Relaxed surfaces of TaS2Cl2 (P-1)

Miller indices refer to the conventional cell with roughly a = 6.4 Å, b = 6.4 Å, c = 7.0 Å, alpha = 89.3°, beta = 67.5°, gamma = 58.9°. A slab's termination, or an adsorbate's site, needn't be the most stable one. Unless it was free, the lattice is the bulk crystal's, which may come from another functional.

A (001) slab (8 Cl, 8 S and 4 Ta atoms), relaxed in r2SCAN+rVV10:
20
Lattice="6.2345 0 0 -3.1198 5.5397 0 0 0 25.3183" pbc="T T F"
S -1.602 4.797 7.436
Cl -0.571 1.569 8.04
Cl 2.546 2.488 8.042
S 0.06 4.801 8.591
Ta 1.351 0.677 9.472
Ta -1.763 3.378 9.473
S 2.644 4.795 10.358
Cl 3.273 1.569 10.905
Cl 0.165 2.492 10.903
S -1.926 4.798 11.509
S 5.04 0.741 13.809
Cl 2.949 3.048 14.415
Cl -0.158 3.971 14.414
S 0.471 0.744 14.96
Ta 4.878 2.161 15.846
Ta 1.764 4.863 15.847
S 3.055 0.739 16.727
Cl 0.568 3.051 17.277
Cl 3.686 3.971 17.278
S 4.717 0.743 17.882

A (001) slab (12 Cl, 12 S and 6 Ta atoms), relaxed in r2SCAN+rVV10 with the first 10 atoms held:
30
Lattice="6.2345 0 0 -3.1198 5.5397 0 0 0 31.6634" pbc="T T F"
S 5.04 0.74 13.795
Cl 2.946 3.046 14.402
Cl -0.16 3.972 14.401
S 0.47 0.746 14.947
Ta 4.874 2.161 15.83
Ta 1.764 4.863 15.833
S 3.054 0.738 16.716
Cl 0.563 3.052 17.262
Cl 3.692 3.977 17.262
S 4.718 0.744 17.868
S -1.602 4.797 7.436
Cl -0.571 1.569 8.04
Cl 2.546 2.488 8.042
S 0.06 4.801 8.591
Ta 1.351 0.677 9.472
Ta -1.763 3.378 9.473
S 2.644 4.795 10.358
Cl 3.273 1.569 10.905
Cl 0.165 2.492 10.903
S -1.926 4.798 11.509
S 2.329 2.225 20.155
Cl 0.238 4.532 20.76
Cl -2.869 5.455 20.759
S 3.994 2.229 21.305
Ta 2.173 0.807 22.192
Ta 2.167 3.646 22.191
S 0.343 2.223 23.072
Cl -2.143 4.536 23.622
Cl 0.975 5.455 23.623
S 2.006 2.227 24.228
